Relaxed point defects in SiC (F-43m)

Each is one defect in a periodic cell, named by the atoms that it adds and removes. Nearby atoms may have rearranged, and its site needn't be the most stable one. Unless it was free, the lattice is the bulk crystal's, which may come from another functional.

W in place of one Si atom (C36Si35W, atomic moments summing to 1.7 μB), loosely relaxed in r2SCAN:
72
Lattice="0 -4.3563 8.7126 8.7126 0 4.3563 -4.3563 8.7126 0" pbc="T T T"
C -1.088 3.269 1.092
C 1.178 1.182 1.176
Si 2.209 0.006 2.209
Si 0.008 2.208 2.199
Si -2.176 4.357 2.184
Si 2.179 4.36 2.18
Si 0.001 6.532 2.179
C 1.094 -1.089 3.268
C -1.086 1.097 3.258
C 3.292 1.096 3.29
C 1.097 3.286 3.282
C -1.088 5.446 3.269
C 3.262 5.451 3.269
C 1.086 7.619 3.271
Si 0.003 0.013 4.344
Si 4.369 0.004 4.368
Si -2.174 2.178 4.352
Si 2.186 2.188 4.36
Si 6.512 2.207 4.355
Si 0.003 4.356 4.357
Si 4.348 4.372 4.359
Si -2.174 6.537 4.358
Si 2.147 6.511 4.363
C 3.271 -1.088 5.446
C 1.096 1.092 5.438
C -1.073 3.257 5.424
C -3.265 5.445 5.444
C 5.448 1.097 5.454
C 3.269 3.277 5.452
C 1.069 5.431 5.457
C 5.448 5.446 5.451
C 3.18 7.54 5.534
Si -0.001 -2.15 6.507
Si 4.35 -2.18 6.537
Si 2.182 0.004 6.53
Si 0.005 2.172 6.529
Si 4.354 2.185 6.538
Si -2.154 4.351 6.501
Si 2.174 4.355 6.542
Si 6.512 0.004 6.556
Si 4.355 6.507 6.569
C -3.179 3.174 7.533
C 1.1 -1.093 7.616
C 5.425 -1.094 7.629
C -1.064 1.061 7.617
C 3.265 1.093 7.622
C 1.082 3.262 7.623
C 5.447 3.267 7.628
C -1.101 5.442 7.618
C 3.262 5.423 7.65
Si 6.524 -2.178 8.712
Si 2.203 -2.149 8.716
Si 0.012 -0.016 8.711
Si 4.356 0.001 8.708
Si -2.145 2.14 8.709
Si 2.172 2.175 8.712
W -4.345 4.345 8.713
Si 4.356 4.346 8.726
Si -0.014 4.353 8.705
C 5.419 -3.265 9.785
C 3.282 -1.065 9.803
C 7.62 -1.071 9.773
C 1.087 1.084 9.801
C 5.45 1.076 9.778
C -1.094 3.259 9.802
C 3.263 3.258 9.807
Si 4.354 -2.168 10.891
Si 6.535 0.001 10.881
Si 4.356 2.146 10.86
Si 2.148 4.357 10.87
C 7.538 -3.181 11.897
C 5.428 -1.064 11.977

W in place of one Si atom (C36Si35W, charge -2, atomic moments summing to 1.7 μB), loosely relaxed in r2SCAN:
72
Lattice="0 -4.3563 8.7126 8.7126 0 4.3563 -4.3563 8.7126 0" pbc="T T T"
C -1.09 3.267 1.091
C 1.205 1.179 1.173
Si 2.213 0.005 2.198
Si 0.014 2.198 2.189
Si -2.179 4.356 2.184
Si -0.001 6.532 2.181
C 1.096 -1.09 3.265
C -1.084 1.095 3.256
C 3.29 1.096 3.293
C 1.099 3.284 3.277
C -1.089 5.443 3.268
C 3.259 5.455 3.272
C 1.075 7.62 3.27
Si 0.002 0.01 4.343
Si 4.364 0.005 4.371
Si -2.172 2.177 4.351
Si 2.186 2.187 4.359
Si 6.508 2.202 4.355
Si 0.002 4.353 4.352
Si 4.35 4.378 4.359
Si -2.177 6.533 4.357
Si 2.144 6.522 4.363
C 3.268 -1.092 5.448
C 1.095 1.089 5.437
C -1.074 3.258 5.422
C -3.267 5.442 5.447
C 1.07 5.426 5.45
C 5.44 1.099 5.455
C 3.267 3.279 5.451
C 5.449 5.449 5.453
C 3.155 7.544 5.529
Si -0.006 -2.164 6.521
Si 2.178 0.002 6.532
Si 6.51 0.007 6.549
Si 0.003 2.169 6.53
Si 4.351 2.184 6.539
Si -2.152 4.354 6.516
Si 2.172 4.357 6.542
Si 0.001 6.531 6.537
Si 4.352 6.518 6.559
C -3.149 3.17 7.539
C 1.099 -1.098 7.618
C 5.426 -1.09 7.634
C -1.063 1.06 7.62
C 3.262 1.09 7.621
C 1.084 3.259 7.621
C 5.444 3.266 7.63
C -1.087 5.443 7.614
C 3.263 5.427 7.645
Si 2.205 -2.165 8.712
Si 6.524 -2.178 8.711
Si 0.013 -0.014 8.709
Si 4.355 0.007 8.709
Si -2.142 2.15 8.708
Si 2.171 2.172 8.712
W -4.342 4.347 8.709
Si 4.352 4.35 8.726
Si -0.01 4.357 8.698
C 5.421 -3.264 9.779
C 3.28 -1.063 9.803
C 7.621 -1.074 9.778
C 1.087 1.083 9.804
C 5.45 1.08 9.78
C -1.079 3.259 9.801
C 3.259 3.258 9.811
Si 4.355 -2.168 10.892
Si 2.184 0.007 10.893
Si 6.536 0.007 10.886
Si 4.36 2.153 10.874
Si 2.143 4.36 10.879
C 7.51 -3.183 11.901
C 5.431 -1.056 11.978

W in place of one Si atom (C36Si35W, charge -1, atomic moments summing to 2 μB), loosely relaxed in r2SCAN:
72
Lattice="0 -4.3563 8.7126 8.7126 0 4.3563 -4.3563 8.7126 0" pbc="T T T"
C -1.09 3.27 1.092
C 1.194 1.179 1.173
Si 2.213 0.005 2.198
Si 0.011 2.201 2.191
Si -2.179 4.357 2.184
Si -0.002 6.531 2.18
C 1.096 -1.087 3.267
C -1.086 1.096 3.257
C 3.291 1.096 3.291
C 1.099 3.283 3.279
C -1.088 5.442 3.27
C 3.257 5.454 3.272
C 1.082 7.62 3.268
Si 0.002 0.011 4.344
Si 4.368 0.005 4.368
Si -2.175 2.174 4.352
Si 2.186 2.185 4.361
Si 6.511 2.206 4.356
Si 0.002 4.35 4.355
Si 4.348 4.378 4.361
Si -2.174 6.534 4.357
Si 2.144 6.516 4.365
W 4.357 8.704 4.357
C 3.271 -1.09 5.445
C 1.096 1.088 5.438
C -1.077 3.255 5.423
C -3.265 5.444 5.446
C 5.444 1.099 5.453
C 3.268 3.277 5.451
C 1.069 5.425 5.451
C 5.449 5.449 5.453
C 3.167 7.54 5.535
Si -0.003 -2.157 6.513
Si 2.181 0.002 6.53
Si 0.002 2.168 6.527
Si 4.353 2.183 6.538
Si -2.152 4.352 6.512
Si 2.173 4.356 6.54
Si 0.001 6.533 6.533
Si 6.51 0.006 6.553
Si 4.355 6.514 6.565
C -3.163 3.175 7.539
C 1.1 -1.095 7.617
C 5.425 -1.092 7.633
C -1.064 1.062 7.621
C 3.263 1.091 7.622
C 1.084 3.258 7.62
C 5.444 3.267 7.63
C -1.09 5.445 7.613
C 3.264 5.425 7.647
Si 2.206 -2.161 8.714
Si 6.526 -2.178 8.712
Si 0.012 -0.014 8.711
Si 4.354 0.003 8.71
Si -2.144 2.15 8.71
Si 2.172 2.173 8.713
Si 4.353 4.349 8.729
Si -0.011 4.356 8.698
C 5.419 -3.265 9.78
C 3.28 -1.066 9.804
C 7.621 -1.072 9.777
C 1.087 1.084 9.803
C 5.448 1.077 9.781
C -1.081 3.26 9.799
C 3.26 3.257 9.81
Si 4.357 -2.168 10.891
Si 2.181 0.006 10.892
Si 6.535 0.005 10.885
Si 4.358 2.15 10.869
Si 2.145 4.362 10.871
C 7.524 -3.178 11.898
C 5.428 -1.058 11.98

W in place of one Si atom (C72Si71W, charge +2), relaxed in r2SCAN:
144
Lattice="-8.7126 -6.5345 6.5345 -8.7126 -6.5345 -6.5345 8.7126 -6.5345 6.5345" pbc="T T T"
Si -6.493 -6.562 -4.315
C -7.622 -7.624 -3.262
C -5.439 -5.442 -3.259
Si -10.889 -8.714 -2.172
Si -6.529 -8.72 -2.168
Si -4.35 -6.539 -2.171
C -11.979 -9.801 -1.09
C -7.623 -9.803 -1.088
C -3.274 -9.794 -1.093
C -9.801 -7.624 -1.09
C -5.447 -7.622 -1.089
C -3.266 -5.446 -1.088
Si -10.89 -10.892 -0.002
Si -6.536 -10.892 0
Si -2.219 -10.85 0.029
Si -8.713 -8.715 -0.001
Si -4.363 -8.705 0.005
Si 0.001 -8.703 0
Si -6.537 -6.534 0
Si -2.175 -6.535 0
Si -4.363 -4.364 -0.004
Si 0 -4.367 0
Si -2.218 -2.219 -0.028
W 0.001 0.001 0
C -11.982 -11.98 1.088
C -7.622 -11.981 1.087
C -3.273 -11.978 1.091
C 1.132 -11.939 1.13
C -9.803 -9.803 1.087
C -5.447 -9.801 1.088
C -1.09 -9.797 1.09
C -7.625 -7.624 1.089
C -3.266 -7.623 1.088
C 1.088 -7.624 1.089
C -5.447 -5.447 1.088
C -1.088 -5.446 1.089
C -3.273 -3.275 1.092
C 1.09 -3.273 1.091
C -1.129 -1.129 1.129
Si -10.89 -13.069 2.176
Si -6.536 -13.068 2.176
Si -2.219 -13.041 2.217
Si -13.064 -10.891 2.177
Si -8.717 -10.9 2.168
Si -4.367 -10.883 2.185
Si -0.028 -10.85 2.22
Si -10.896 -8.72 2.167
Si -6.537 -8.714 2.171
Si -2.183 -8.702 2.185
Si 2.177 -8.706 2.179
Si -8.713 -6.535 2.168
Si -4.35 -6.53 2.171
Si 0 -6.535 2.181
Si -2.177 -4.364 2.179
Si 2.184 -4.367 2.186
Si 0.028 -2.22 2.22
C -11.979 -14.158 3.268
C -7.623 -14.156 3.265
C -3.273 -14.161 3.274
C -9.803 -11.981 3.265
C -5.447 -11.98 3.267
C -1.092 -11.978 3.271
C -11.981 -9.802 3.266
C -7.622 -9.809 3.259
C -3.269 -9.801 3.267
C 1.092 -9.794 3.275
C -9.804 -7.626 3.262
C -5.44 -7.627 3.259
C -1.09 -7.623 3.269
C 3.267 -7.624 3.266
C -3.266 -5.446 3.266
C 1.09 -5.447 3.269
C -1.092 -3.276 3.275
C 3.268 -3.268 3.268
Si -6.529 -15.236 4.348
Si -10.897 -10.902 4.348
Si -8.741 -8.754 4.315
Si 4.346 -8.72 4.35
Si -6.495 -6.507 4.315
Si -4.346 -4.349 4.348
Si -10.889 -15.24 4.355
Si -8.713 -13.069 4.353
Si -4.363 -13.064 4.363
Si -0.001 -13.068 4.366
Si -6.537 -10.898 4.355
Si -2.184 -10.883 4.367
Si 2.177 -10.89 4.364
Si -4.352 -8.712 4.356
Si -0.004 -8.704 4.366
Si -2.177 -6.534 4.357
Si 2.177 -6.536 4.358
Si 0.004 -4.367 4.365
Si 4.351 -4.357 4.357
C -7.621 -16.331 5.443
C -9.8 -14.158 5.445
C -5.446 -14.157 5.446
C -7.625 -11.98 5.445
C -3.266 -11.982 5.445
C 1.087 -11.98 5.445
C -9.803 -9.807 5.444
C -5.439 -9.81 5.441
C -1.09 -9.801 5.447
C 3.267 -9.802 5.446
C -7.582 -7.665 5.406
C -3.269 -7.624 5.445
C 1.091 -7.622 5.447
C 5.441 -7.625 5.444
C -5.441 -5.444 5.442
C -1.091 -5.448 5.447
C 3.269 -5.445 5.445
Si -6.494 -17.384 6.505
Si -4.35 -15.24 6.529
Si -6.537 -13.069 6.534
Si -2.176 -13.069 6.534
Si -4.35 -10.898 6.539
Si 0 -10.888 6.534
Si -2.177 -8.711 6.535
Si 2.177 -8.711 6.534
Si -4.346 -6.534 6.534
Si 0 -6.535 6.534
Si 4.345 -6.535 6.534
Si -6.494 -8.754 6.563
C -5.439 -16.328 7.627
C -3.266 -14.156 7.622
C -5.446 -11.981 7.622
C -1.088 -11.979 7.624
C -3.267 -9.802 7.623
C 1.09 -9.801 7.622
C -5.44 -7.626 7.625
C -1.092 -7.622 7.621
C 3.269 -7.624 7.623
Si -4.363 -13.074 8.705
Si -2.177 -10.89 8.705
Si 2.183 -10.884 8.702
Si -4.346 -8.72 8.72
Si 0.004 -8.703 8.703
Si 4.351 -8.712 8.711
C -3.274 -11.977 9.794
C 1.09 -11.979 9.797
C -1.092 -9.793 9.794
C 3.268 -9.801 9.8
Si -2.219 -13.097 10.85
Si 0.028 -10.848 10.849
C -1.13 -11.939 11.939

W in place of one Si atom (C72Si71W, charge +1, atomic moments summing to 0.9 μB), relaxed in r2SCAN:
144
Lattice="-8.7126 -6.5345 6.5345 -8.7126 -6.5345 -6.5345 8.7126 -6.5345 6.5345" pbc="T T T"
C -9.875 -7.661 -5.371
Si -8.703 -8.738 -4.325
Si -6.491 -6.552 -4.313
C -9.804 -9.808 -3.256
C -7.621 -7.627 -3.258
C -5.425 -5.446 -3.247
Si -8.71 -10.895 -2.169
Si -10.892 -8.708 -2.171
Si -6.53 -8.72 -2.168
Si -8.713 -6.534 -2.17
Si -4.344 -6.539 -2.167
C -11.978 -9.8 -1.091
C -7.622 -9.803 -1.084
C -3.277 -9.795 -1.093
C -9.801 -7.622 -1.088
C -5.445 -7.623 -1.086
C -3.26 -5.445 -1.086
Si -4.362 -13.068 0
Si -10.892 -10.892 -0.003
Si -6.534 -10.892 0.003
Si -2.206 -10.865 0.011
Si -8.714 -8.714 0
Si -4.361 -8.708 0.004
Si 0 -8.709 -0.001
Si -6.536 -6.535 -0.001
Si -2.172 -6.535 -0.001
Si -4.361 -4.36 -0.005
Si 0.001 -4.361 0
Si -2.207 -2.204 -0.012
C -11.979 -11.982 1.088
C -7.624 -11.982 1.088
C -3.275 -11.974 1.094
C -9.803 -9.805 1.085
C -5.447 -9.8 1.091
C -1.088 -9.803 1.088
C -7.624 -7.623 1.088
C -3.26 -7.623 1.084
C 1.085 -7.624 1.089
C -5.445 -5.445 1.084
C -1.087 -5.444 1.089
C -3.277 -3.273 1.092
C 1.087 -3.265 1.089
C 1.162 -11.942 1.163
Si -4.361 -15.242 2.18
Si -10.89 -13.07 2.177
Si -6.535 -13.068 2.178
Si -2.222 -13.05 2.224
Si -13.064 -10.895 2.178
Si -8.715 -10.897 2.17
Si -4.365 -10.883 2.186
Si -0.009 -10.864 2.207
Si -10.896 -8.721 2.167
Si -6.534 -8.71 2.172
Si -2.181 -8.707 2.182
Si 2.176 -8.71 2.177
Si -8.714 -6.535 2.17
Si -4.345 -6.53 2.164
Si 0 -6.534 2.18
Si -2.176 -4.358 2.178
Si 2.18 -4.361 2.184
C -5.425 -7.623 3.246
C -11.975 -14.16 3.269
C -7.624 -14.158 3.265
C -3.288 -14.157 3.288
C -9.801 -11.981 3.266
C -5.449 -11.978 3.271
C -1.092 -11.974 3.276
C -11.981 -9.804 3.265
C -7.621 -9.809 3.257
C -3.267 -9.799 3.269
C 1.092 -9.794 3.278
C -9.805 -7.629 3.258
C -1.09 -7.621 3.268
C 3.262 -7.625 3.264
C -3.264 -5.444 3.263
C 1.088 -5.445 3.269
C 3.267 -3.269 3.27
Si -8.723 -8.74 4.325
Si 4.348 -8.719 4.348
Si -6.491 -6.516 4.31
Si -4.348 -4.348 4.349
Si -10.889 -15.246 4.356
Si -6.532 -15.242 4.352
Si -8.712 -13.07 4.354
Si -4.368 -13.065 4.37
Si -10.893 -10.896 4.351
Si -6.537 -10.893 4.357
Si -2.183 -10.883 4.367
Si 2.18 -10.893 4.362
Si -4.352 -8.708 4.354
Si -0.003 -8.706 4.364
Si -2.178 -6.532 4.357
Si 2.177 -6.534 4.357
Si 4.351 -4.361 4.356
C -7.626 -16.338 5.445
C -9.799 -14.16 5.444
C -5.453 -14.158 5.45
C -7.627 -11.979 5.445
C -3.268 -11.979 5.45
C 1.089 -11.979 5.445
C -9.8 -9.8 5.446
C -5.437 -9.807 5.443
C -1.091 -9.798 5.449
C 3.266 -9.802 5.444
C -7.551 -7.661 5.37
C -3.268 -7.621 5.445
C 1.088 -7.621 5.446
C 5.437 -7.628 5.442
C -5.437 -5.441 5.44
C -1.089 -5.446 5.446
C 3.267 -5.447 5.447
Si -6.506 -17.4 6.522
Si -4.352 -15.243 6.53
Si -6.54 -13.069 6.535
Si -2.178 -13.069 6.535
Si -4.354 -10.895 6.54
Si -0.001 -10.888 6.533
Si -6.507 -8.738 6.546
Si -2.179 -8.71 6.536
Si 2.179 -8.71 6.531
Si -4.351 -6.534 6.534
Si 0 -6.534 6.534
W 8.711 -6.534 6.534
C -5.437 -16.33 7.626
C -3.269 -14.158 7.62
C -5.453 -11.98 7.62
C -1.088 -11.98 7.622
C -3.266 -9.802 7.625
C 1.09 -9.799 7.618
C -5.437 -7.628 7.627
C -1.089 -7.622 7.621
C 3.267 -7.621 7.622
Si -4.369 -13.073 8.7
Si -2.181 -10.894 8.706
Si 2.182 -10.883 8.701
Si -4.348 -8.72 8.72
Si 0.002 -8.707 8.703
C -3.288 -11.981 9.781
C 1.092 -11.975 9.791
C -1.092 -9.795 9.789
C 3.267 -9.8 9.799
Si -2.222 -13.088 10.846
Si 0.009 -10.866 10.86
C -1.163 -11.942 11.905

W in place of one Si atom (C36Si35W, charge +2), loosely relaxed in HSE06:
72
Lattice="0 -4.3563 8.7126 8.7126 0 4.3563 -4.3563 8.7126 0" pbc="T T T"
C 1.128 1.127 1.125
C -1.089 3.272 1.091
Si 2.22 -0.025 2.216
Si -0.025 2.217 2.217
Si -2.18 4.356 2.191
Si 0.002 6.523 2.178
C 1.092 -1.087 3.271
C -1.091 1.092 3.269
C 3.276 1.094 3.272
C 1.095 3.272 3.275
C -1.088 5.444 3.269
C 3.264 5.44 3.267
C 1.087 7.622 3.267
Si 2.141 6.498 4.33
Si 0.004 0.009 4.36
Si 4.355 0.001 4.362
Si 2.181 2.179 4.363
Si 6.497 2.219 4.384
Si -0.002 4.354 4.354
Si 4.35 4.353 4.361
Si -2.167 6.537 4.357
C 3.27 -1.089 5.445
C 1.09 1.091 5.443
C 5.442 1.093 5.446
C -1.086 3.259 5.439
C 3.266 3.27 5.446
C -3.267 5.445 5.441
C 1.088 5.441 5.449
C 5.445 5.441 5.449
C 3.237 7.592 5.481
Si 4.362 -2.172 6.528
Si 0.029 -2.138 6.495
Si 2.185 0.01 6.527
Si 0.006 2.175 6.533
Si 4.348 2.186 6.541
Si -2.143 4.383 6.498
Si 2.178 4.351 6.537
Si 6.497 0.032 6.571
Si 4.385 6.499 6.575
C 1.094 -1.086 7.619
C 5.438 -1.094 7.627
C -1.084 1.083 7.622
C 3.267 1.089 7.622
C -3.234 3.232 7.593
C 1.086 3.265 7.621
C 5.444 3.266 7.627
C -1.085 5.446 7.618
C 3.264 5.44 7.63
W 0.002 -4.351 8.713
Si 6.535 -2.178 8.712
Si 2.219 -2.14 8.683
Si 0.007 0.001 8.712
Si 4.352 0.003 8.708
Si -2.142 2.139 8.742
Si 2.171 2.171 8.703
Si 6.528 2.183 8.716
Si 0.004 4.353 8.705
Si 4.356 4.351 8.712
C 5.44 -3.264 9.795
C 3.276 -1.084 9.803
C 7.62 -1.082 9.795
C 1.089 1.086 9.801
C 5.447 1.086 9.801
C -1.084 3.265 9.801
C 3.263 3.262 9.799
Si 4.358 -2.176 10.89
Si 2.173 -0.005 10.885
Si 6.536 0.002 10.892
Si 4.325 2.139 10.855
Si 2.141 4.328 10.852
C 7.59 -3.232 11.945
C 5.439 -1.082 11.977

W in place of one Si atom (C36Si35W, charge +1, atomic moments summing to 0.9 μB), relaxed in HSE06:
72
Lattice="0 -4.3563 8.7126 8.7126 0 4.3563 -4.3563 8.7126 0" pbc="T T T"
W -4.354 8.708 0.002
C -1.087 3.267 1.087
C 1.153 1.134 1.166
Si 2.223 -0.014 2.219
Si -0.007 2.21 2.207
Si -2.178 4.356 2.183
Si 2.177 4.357 2.179
Si 0.002 6.526 2.177
C 1.095 -1.091 3.272
C -1.09 1.097 3.269
C 3.288 1.092 3.287
C 1.098 3.277 3.279
C -1.088 5.443 3.266
C 3.267 5.448 3.271
C 1.088 7.619 3.268
Si 0.003 0.008 4.353
Si 4.365 0.001 4.368
Si -2.179 2.184 4.357
Si 2.184 2.181 4.363
Si 6.513 2.203 4.367
Si 0.004 4.357 4.352
Si 4.352 4.359 4.36
Si -2.169 6.536 4.357
Si 2.153 6.512 4.35
C 3.271 -1.09 5.446
C 1.092 1.088 5.443
C -1.075 3.263 5.426
C 3.268 3.273 5.449
C -3.265 5.447 5.438
C 5.445 5.448 5.446
C 5.446 1.095 5.452
C 1.084 5.443 5.453
C 3.208 7.587 5.526
Si 4.358 -2.172 6.535
Si 0.012 -2.147 6.502
Si 2.182 0.003 6.53
Si 0.005 2.177 6.528
Si 4.35 2.185 6.538
Si -2.142 4.372 6.492
Si 2.178 4.355 6.538
Si 6.498 0.02 6.575
Si 4.37 6.504 6.573
C -3.207 3.226 7.549
C 1.092 -1.093 7.622
C 5.428 -1.091 7.636
C -1.08 1.08 7.618
C 3.265 1.088 7.621
C 1.084 3.265 7.62
C 5.444 3.268 7.624
C -1.092 5.447 7.616
C 3.263 5.433 7.64
Si 2.202 -2.155 8.703
Si 6.529 -2.177 8.713
Si 0.007 -0.004 8.711
Si 4.348 -0.001 8.712
Si -2.151 2.151 8.721
Si 2.172 2.172 8.704
Si 4.356 4.349 8.718
Si -0.007 4.354 8.701
C 5.424 -3.266 9.784
C 3.271 -1.081 9.807
C 7.619 -1.077 9.787
C 1.09 1.085 9.8
C 5.445 1.083 9.79
C -1.087 3.261 9.8
C 3.26 3.257 9.798
Si 4.356 -2.176 10.892
Si 6.534 0.004 10.886
Si 4.342 2.147 10.859
Si 2.138 4.341 10.851
C 7.564 -3.226 11.903
C 5.439 -1.079 11.977

W in place of one Si atom (C36Si35W, atomic moments summing to 1.7 μB), relaxed in HSE06:
72
Lattice="0 -4.3563 8.7126 8.7126 0 4.3563 -4.3563 8.7126 0" pbc="T T T"
C -1.087 3.27 1.089
C 1.173 1.175 1.17
Si 2.208 0.005 2.206
Si 0.008 2.208 2.199
Si -2.178 4.357 2.182
Si 2.18 4.36 2.181
Si 0.001 6.532 2.178
C 1.093 -1.088 3.268
C -1.086 1.095 3.259
C 3.289 1.095 3.288
C 1.095 3.286 3.284
C -1.089 5.446 3.268
C 3.263 5.449 3.271
C 1.086 7.622 3.27
Si 0.002 0.011 4.345
Si 4.366 0.003 4.366
Si -2.175 2.178 4.351
Si 2.185 2.186 4.361
Si 6.513 2.207 4.354
Si 0.001 4.357 4.357
Si 4.349 4.368 4.359
Si -2.175 6.536 4.357
Si 2.149 6.512 4.361
C 3.27 -1.089 5.446
C 1.094 1.09 5.44
C -1.076 3.258 5.426
C -3.268 5.445 5.442
C 5.445 5.445 5.45
C 5.448 1.095 5.45
C 3.269 3.274 5.45
C 1.071 5.431 5.455
C 3.187 7.544 5.529
Si -0.002 -2.152 6.508
Si 4.352 -2.179 6.537
Si 2.182 0.003 6.531
Si 0.005 2.173 6.529
Si 4.356 2.183 6.538
Si -2.158 4.353 6.505
Si 2.174 4.352 6.541
Si 6.512 0.002 6.557
Si 4.356 6.509 6.567
C -3.184 3.18 7.54
C 1.097 -1.091 7.618
C 5.425 -1.094 7.632
C -1.068 1.066 7.618
C 3.266 1.092 7.622
C 1.083 3.262 7.624
C 5.446 3.267 7.626
C -1.098 5.442 7.619
C 3.262 5.424 7.646
Si 2.203 -2.152 8.714
Si 6.527 -2.179 8.711
Si 0.011 -0.011 8.711
Si 4.355 0.001 8.71
Si -2.149 2.147 8.712
Si 2.174 2.176 8.712
W -4.344 4.342 8.714
Si 4.355 4.347 8.723
Si -0.012 4.354 8.705
C 5.422 -3.266 9.785
C 3.281 -1.068 9.804
C 7.622 -1.072 9.776
C 1.089 1.086 9.802
C 5.45 1.077 9.781
C -1.09 3.263 9.802
C 3.263 3.261 9.806
Si 4.357 -2.169 10.892
Si 6.536 0.001 10.883
Si 4.355 2.15 10.864
Si 2.151 4.359 10.869
C 7.546 -3.187 11.902
C 5.43 -1.065 11.978

W in place of one Si atom (C36Si35W, charge -2, atomic moments summing to 1.8 μB), loosely relaxed in HSE06:
72
Lattice="0 -4.3563 8.7126 8.7126 0 4.3563 -4.3563 8.7126 0" pbc="T T T"
C -1.089 3.268 1.09
C 1.201 1.17 1.165
Si 2.21 0.005 2.191
Si 0.014 2.193 2.186
Si -2.178 4.358 2.182
Si 2.181 4.359 2.18
Si -0.002 6.53 2.182
C 1.095 -1.086 3.265
C -1.085 1.095 3.258
C 3.286 1.095 3.291
C 1.092 3.284 3.279
C -1.09 5.443 3.271
C 3.257 5.451 3.27
C 1.072 7.623 3.268
Si 0 0.01 4.345
Si 4.36 0.005 4.37
Si -2.173 2.177 4.352
Si 2.181 2.184 4.357
Si 6.511 2.197 4.355
Si -0.001 4.353 4.357
Si 4.349 4.375 4.356
Si -2.181 6.534 4.357
Si 2.145 6.523 4.358
C 3.266 -1.093 5.449
C 1.092 1.089 5.44
C -1.081 3.26 5.427
C 3.266 3.275 5.447
C -3.27 5.441 5.445
C 1.071 5.429 5.449
C 5.438 1.095 5.452
C 5.445 5.445 5.451
C 3.159 7.547 5.518
Si -0.007 -2.171 6.526
Si 4.36 -2.179 6.538
Si 2.176 0.002 6.533
Si 6.516 0.005 6.543
Si 0.001 2.172 6.532
Si 4.351 2.181 6.536
Si -2.159 4.357 6.524
Si 2.174 4.357 6.538
Si 4.353 6.525 6.55
C -3.154 3.176 7.548
C 1.096 -1.098 7.62
C 5.43 -1.085 7.635
C -1.064 1.064 7.623
C 3.264 1.089 7.621
C 1.088 3.26 7.622
C 5.444 3.265 7.626
C -1.082 5.444 7.615
C 3.266 5.431 7.638
Si 2.206 -2.168 8.713
Si 6.529 -2.176 8.708
Si 0.013 -0.01 8.711
Si 4.358 0.009 8.713
Si -2.146 2.155 8.713
Si 2.174 2.172 8.713
W -4.344 4.348 8.71
Si -0.005 4.36 8.699
Si 4.352 4.351 8.72
C 5.429 -3.265 9.779
C 3.282 -1.064 9.803
C 7.624 -1.076 9.783
C 1.089 1.084 9.805
C 5.452 1.083 9.786
C -1.074 3.263 9.802
C 3.262 3.26 9.807
Si 4.357 -2.174 10.89
Si 6.537 0.004 10.89
Si 4.36 2.159 10.881
Si 2.148 4.358 10.881
C 7.515 -3.194 11.908
C 5.431 -1.06 11.979

W in place of one Si atom (C36Si35W, charge -1, atomic moments summing to 2 μB), loosely relaxed in HSE06:
72
Lattice="0 -4.3563 8.7126 8.7126 0 4.3563 -4.3563 8.7126 0" pbc="T T T"
C -1.086 3.269 1.087
C 1.186 1.169 1.164
Si 2.206 0.007 2.195
Si 0.013 2.198 2.189
Si -2.175 4.358 2.179
Si 2.181 4.359 2.181
Si 0.003 6.531 2.179
C 1.094 -1.089 3.265
C -1.084 1.096 3.259
C 3.286 1.094 3.29
C 1.09 3.287 3.282
C -1.09 5.447 3.268
C 3.262 5.448 3.27
C 1.078 7.625 3.272
Si 0.004 0.011 4.344
Si 4.36 0.006 4.371
Si -2.17 2.181 4.353
Si 2.181 2.185 4.357
Si 6.512 2.201 4.356
Si 0 4.359 4.358
Si 4.351 4.369 4.356
Si -2.178 6.534 4.359
Si 2.148 6.514 4.358
W 4.36 8.7 4.356
C 1.093 1.091 5.44
C -1.077 3.263 5.429
C 3.266 3.274 5.448
C -3.272 5.441 5.442
C 5.446 5.443 5.449
C 3.267 -1.092 5.45
C 5.444 1.093 5.453
C 1.071 5.432 5.455
C 3.169 7.54 5.523
Si -0.005 -2.164 6.517
Si 4.354 -2.181 6.541
Si 2.177 0.002 6.532
Si 6.518 0.003 6.55
Si 0.005 2.174 6.532
Si 4.354 2.183 6.534
Si -2.162 4.355 6.518
Si 2.174 4.355 6.539
Si 4.354 6.516 6.555
C -3.168 3.179 7.546
C 1.095 -1.096 7.62
C 5.427 -1.088 7.634
C -1.066 1.067 7.619
C 3.266 1.09 7.62
C 1.086 3.264 7.626
C 5.448 3.265 7.623
C -1.09 5.44 7.62
C 3.264 5.429 7.641
Si 2.203 -2.164 8.715
Si 6.529 -2.176 8.71
Si 0.012 -0.007 8.71
Si 4.357 0.007 8.714
Si -2.148 2.153 8.713
Si 2.176 2.173 8.713
Si 4.354 4.348 8.719
Si -0.008 4.359 8.707
C 5.427 -3.264 9.785
C 3.28 -1.065 9.801
C 7.625 -1.073 9.779
C 1.092 1.084 9.803
C 5.453 1.083 9.782
C -1.082 3.262 9.804
C 3.264 3.26 9.806
Si 4.353 -2.171 10.89
Si 6.537 0.005 10.885
Si 4.359 2.155 10.875
Si 2.15 4.357 10.875
C 7.526 -3.189 11.904
C 5.432 -1.064 11.976
